Relaxed surfaces of Tb3OsCl3 (P21/m)

Miller indices refer to the conventional cell with roughly a = 8.3 Å, b = 4.1 Å, c = 11.6 Å, beta = 90.9°. A slab's termination, or an adsorbate's site, needn't be the most stable one. Unless it was free, the lattice is the bulk crystal's, which may come from another functional.

A (001) slab (6 Cl, 2 Os and 6 Tb atoms), relaxed in RPBE:
14
Lattice="4.1764 0 0 0 8.4778 0 0 0 24.8915" pbc="T T F"
Cl 3.132 7.721 7.709
Cl 3.132 2.807 8.362
Tb 1.044 0.948 8.612
Tb 3.132 7.242 10.662
Cl 1.044 4.876 10.984
Os 1.044 0.445 11.346
Tb 3.132 2.291 11.324
Os 3.132 8.159 13.546
Tb 1.044 6.313 13.568
Cl 3.132 3.728 13.908
Tb 1.044 1.362 14.23
Tb 3.132 7.656 16.279
Cl 1.044 5.797 16.529
Cl 1.044 0.883 17.183

A (001) slab with O added as an adsorbate (12 Cl, 1 O, 4 Os and 12 Tb atoms), relaxed in RPBE with the first 18 atoms held:
29
Lattice="8.3529 0 0 0 8.4778 0 0 0 24.8915" pbc="T T F"
Cl 3.132 7.721 6.459
Cl 7.309 7.721 6.459
Cl 3.132 2.807 7.112
Cl 7.309 2.807 7.112
Tb 1.044 0.948 7.362
Tb 5.221 0.948 7.362
Tb 3.132 7.242 9.412
Tb 7.309 7.242 9.412
Cl 1.044 4.876 9.734
Cl 5.221 4.876 9.734
Os 1.044 0.445 10.096
Os 5.221 0.445 10.096
Tb 3.132 2.291 10.074
Tb 7.309 2.291 10.074
Tb 1.044 6.313 12.318
Tb 5.221 6.313 12.318
Os 3.132 8.159 12.296
Os 7.309 8.159 12.296
Cl 7.309 3.836 12.504
Cl 3.132 3.58 12.729
Tb 1.023 1.446 13.152
Tb 5.242 1.446 13.152
O 7.309 1.109 14.021
Tb 3.132 7.55 15.049
Tb 7.309 7.705 15.078
Cl 1.012 5.713 15.213
Cl 5.253 5.713 15.213
Cl 1.211 0.679 16.15
Cl 5.054 0.679 16.15

A (001) slab with CO added as an adsorbate (1 C, 12 Cl, 1 O, 4 Os and 12 Tb atoms), relaxed in RPBE with the first 18 atoms held:
30
Lattice="8.3529 0 0 0 8.4778 0 0 0 24.8915" pbc="T T F"
Cl 3.132 7.721 6.459
Cl 7.309 7.721 6.459
Cl 3.132 2.807 7.112
Cl 7.309 2.807 7.112
Tb 1.044 0.948 7.362
Tb 5.221 0.948 7.362
Tb 3.132 7.242 9.412
Tb 7.309 7.242 9.412
Cl 1.044 4.876 9.734
Cl 5.221 4.876 9.734
Os 1.044 0.445 10.096
Os 5.221 0.445 10.096
Tb 3.132 2.291 10.074
Tb 7.309 2.291 10.074
Tb 1.044 6.313 12.318
Tb 5.221 6.313 12.318
Os 3.132 8.159 12.296
Os 7.309 8.159 12.296
Cl 3.051 3.895 12.471
Cl 7.348 3.704 12.693
Tb 0.864 1.45 12.988
Tb 5.454 1.525 12.963
C 3.219 0.914 13.697
O 3.727 1.339 14.827
Cl 5.215 5.521 15.063
Tb 7.351 7.474 15.128
Cl 1.164 5.687 15.209
Tb 3.3 7.591 15.325
Cl 0.982 0.523 16.225
Cl 5.446 8.305 16.919

A (001) slab (12 Cl, 4 Os and 12 Tb atoms), relaxed in RPBE with the first 18 atoms held:
28
Lattice="8.3529 0 0 0 8.4778 0 0 0 24.8915" pbc="T T F"
Cl 3.132 7.721 6.459
Cl 7.309 7.721 6.459
Cl 3.132 2.807 7.112
Cl 7.309 2.807 7.112
Tb 1.044 0.948 7.362
Tb 5.221 0.948 7.362
Tb 3.132 7.242 9.412
Tb 7.309 7.242 9.412
Cl 1.044 4.876 9.734
Cl 5.221 4.876 9.734
Os 1.044 0.445 10.096
Os 5.221 0.445 10.096
Tb 3.132 2.291 10.074
Tb 7.309 2.291 10.074
Tb 1.044 6.313 12.318
Tb 5.221 6.313 12.318
Os 3.132 8.159 12.296
Os 7.309 8.159 12.296
Cl 3.127 3.718 12.655
Cl 7.305 3.718 12.656
Tb 1.045 1.352 12.984
Tb 5.221 1.352 12.984
Tb 3.13 7.642 15.029
Tb 7.311 7.642 15.029
Cl 1.044 5.781 15.277
Cl 5.22 5.78 15.276
Cl 1.044 0.871 15.934
Cl 5.221 0.871 15.934

A (001) slab with N added as an adsorbate (12 Cl, 1 N, 4 Os and 12 Tb atoms), relaxed in RPBE with the first 18 atoms held:
29
Lattice="8.3529 0 0 0 8.4778 0 0 0 24.8915" pbc="T T F"
Cl 3.132 7.721 6.459
Cl 7.309 7.721 6.459
Cl 3.132 2.807 7.112
Cl 7.309 2.807 7.112
Tb 1.044 0.948 7.362
Tb 5.221 0.948 7.362
Tb 3.132 7.242 9.412
Tb 7.309 7.242 9.412
Cl 1.044 4.876 9.734
Cl 5.221 4.876 9.734
Os 1.044 0.445 10.096
Os 5.221 0.445 10.096
Tb 3.132 2.291 10.074
Tb 7.309 2.291 10.074
Tb 1.044 6.313 12.318
Tb 5.221 6.313 12.318
Os 3.132 8.159 12.296
Os 7.309 8.159 12.296
Cl 3.132 3.846 12.489
Cl 7.309 3.602 12.708
Tb 1.068 1.467 13.209
Tb 5.196 1.467 13.209
N 3.132 0.975 13.941
Tb 7.309 7.506 15.052
Cl 1.058 5.679 15.189
Cl 5.207 5.679 15.189
Tb 3.132 7.729 15.193
Cl 0.851 0.62 16.23
Cl 5.414 0.62 16.23

A (001) slab with H added as an adsorbate (12 Cl, 1 H, 4 Os and 12 Tb atoms), relaxed in RPBE with the first 18 atoms held:
29
Lattice="8.3529 0 0 0 8.4778 0 0 0 24.8915" pbc="T T F"
Cl 3.132 7.721 6.459
Cl 7.309 7.721 6.459
Cl 3.132 2.807 7.112
Cl 7.309 2.807 7.112
Tb 1.044 0.948 7.362
Tb 5.221 0.948 7.362
Tb 3.132 7.242 9.412
Tb 7.309 7.242 9.412
Cl 1.044 4.876 9.734
Cl 5.221 4.876 9.734
Os 1.044 0.445 10.096
Os 5.221 0.445 10.096
Tb 3.132 2.291 10.074
Tb 7.309 2.291 10.074
Tb 1.044 6.313 12.318
Tb 5.221 6.313 12.318
Os 3.132 8.159 12.296
Os 7.309 8.159 12.296
Cl 3.132 3.786 12.624
Cl 7.309 3.692 12.696
Tb 0.954 1.417 12.963
Tb 5.31 1.417 12.963
H 3.132 0.896 13.582
Tb 3.132 7.646 15.021
Tb 7.309 7.664 15.038
Cl 1.054 5.799 15.294
Cl 5.21 5.799 15.294
Cl 1.04 0.872 15.929
Cl 5.224 0.872 15.929

A (001) slab with H added as an adsorbate (12 Cl, 1 H, 4 Os and 12 Tb atoms), relaxed in RPBE with the first 18 atoms held:
29
Lattice="8.3529 0 0 0 8.4778 0 0 0 24.8915" pbc="T T F"
Cl 3.132 7.721 6.459
Cl 7.309 7.721 6.459
Cl 3.132 2.807 7.112
Cl 7.309 2.807 7.112
Tb 1.044 0.948 7.362
Tb 5.221 0.948 7.362
Tb 3.132 7.242 9.412
Tb 7.309 7.242 9.412
Cl 1.044 4.876 9.734
Cl 5.221 4.876 9.734
Os 1.044 0.445 10.096
Os 5.221 0.445 10.096
Tb 3.132 2.291 10.074
Tb 7.309 2.291 10.074
Tb 1.044 6.313 12.318
Tb 5.221 6.313 12.318
Os 3.132 8.159 12.296
Os 7.309 8.159 12.296
Cl 3.132 3.794 12.655
Cl 7.309 3.753 12.679
Tb 1.026 1.411 12.918
Tb 5.238 1.411 12.918
H 3.132 6.715 13.214
Tb 7.309 7.713 15.026
Tb 3.132 7.87 15.097
Cl 1.093 5.932 15.34
Cl 5.172 5.932 15.34
Cl 1.025 1.014 15.928
Cl 5.24 1.014 15.928

A (001) slab with OH added as an adsorbate (12 Cl, 1 H, 1 O, 4 Os and 12 Tb atoms), relaxed in RPBE with the first 18 atoms held:
30
Lattice="8.3529 0 0 0 8.4778 0 0 0 24.8915" pbc="T T F"
Cl 3.132 7.721 6.459
Cl 7.309 7.721 6.459
Cl 3.132 2.807 7.112
Cl 7.309 2.807 7.112
Tb 1.044 0.948 7.362
Tb 5.221 0.948 7.362
Tb 3.132 7.242 9.412
Tb 7.309 7.242 9.412
Cl 1.044 4.876 9.734
Cl 5.221 4.876 9.734
Os 1.044 0.445 10.096
Os 5.221 0.445 10.096
Tb 3.132 2.291 10.074
Tb 7.309 2.291 10.074
Tb 1.044 6.313 12.318
Tb 5.221 6.313 12.318
Os 3.132 8.159 12.296
Os 7.309 8.159 12.296
Cl 3.1 3.713 12.542
Cl 7.153 3.695 12.609
Tb 5.261 1.299 13.076
Tb 1.137 1.408 13.088
Cl 1.053 5.538 14.988
Tb 7.268 7.423 15.14
O 2.054 1.392 15.157
Cl 5.115 5.74 15.234
Tb 2.927 7.791 15.156
Cl 5.304 0.753 15.956
H 1.65 1.674 15.994
Cl 0.631 8.04 17.137

A (001) slab with OH added as an adsorbate (12 Cl, 1 H, 1 O, 4 Os and 12 Tb atoms), relaxed in RPBE with the first 18 atoms held:
30
Lattice="8.3529 0 0 0 8.4778 0 0 0 24.8915" pbc="T T F"
Cl 3.132 7.721 6.459
Cl 7.309 7.721 6.459
Cl 3.132 2.807 7.112
Cl 7.309 2.807 7.112
Tb 1.044 0.948 7.362
Tb 5.221 0.948 7.362
Tb 3.132 7.242 9.412
Tb 7.309 7.242 9.412
Cl 1.044 4.876 9.734
Cl 5.221 4.876 9.734
Os 1.044 0.445 10.096
Os 5.221 0.445 10.096
Tb 3.132 2.291 10.074
Tb 7.309 2.291 10.074
Tb 1.044 6.313 12.318
Tb 5.221 6.313 12.318
Os 3.132 8.159 12.296
Os 7.309 8.159 12.296
Cl 3.135 3.682 12.641
Cl 7.308 3.694 12.594
Tb 1.094 1.319 13.057
Tb 5.171 1.32 13.057
Tb 7.309 7.617 15.023
Cl 0.961 5.7 15.155
Cl 5.303 5.701 15.158
Tb 3.133 7.51 15.445
Cl 0.955 0.911 15.877
Cl 5.307 0.91 15.879
O 3.126 7.178 17.468
H 3.117 7.037 18.421

A (001) slab with OH added as an adsorbate (12 Cl, 1 H, 1 O, 4 Os and 12 Tb atoms), relaxed in RPBE with the first 18 atoms held:
30
Lattice="8.3529 0 0 0 8.4778 0 0 0 24.8915" pbc="T T F"
Cl 3.132 7.721 6.459
Cl 7.309 7.721 6.459
Cl 3.132 2.807 7.112
Cl 7.309 2.807 7.112
Tb 1.044 0.948 7.362
Tb 5.221 0.948 7.362
Tb 3.132 7.242 9.412
Tb 7.309 7.242 9.412
Cl 1.044 4.876 9.734
Cl 5.221 4.876 9.734
Os 1.044 0.445 10.096
Os 5.221 0.445 10.096
Tb 3.132 2.291 10.074
Tb 7.309 2.291 10.074
Tb 1.044 6.313 12.318
Tb 5.221 6.313 12.318
Os 3.132 8.159 12.296
Os 7.309 8.159 12.296
Cl 2.919 3.712 12.625
Cl 7.26 3.67 12.668
Tb 1.031 1.344 13.045
Tb 5.283 1.268 13.127
O 1.146 6.184 14.71
Tb 3.036 7.498 15.007
Cl 5.092 5.65 15.083
Tb 7.432 7.415 15.229
H 1.014 5.48 15.376
Cl 5.242 0.685 15.927
Cl 1.074 0.888 15.865
Cl 7.947 5.995 17.354
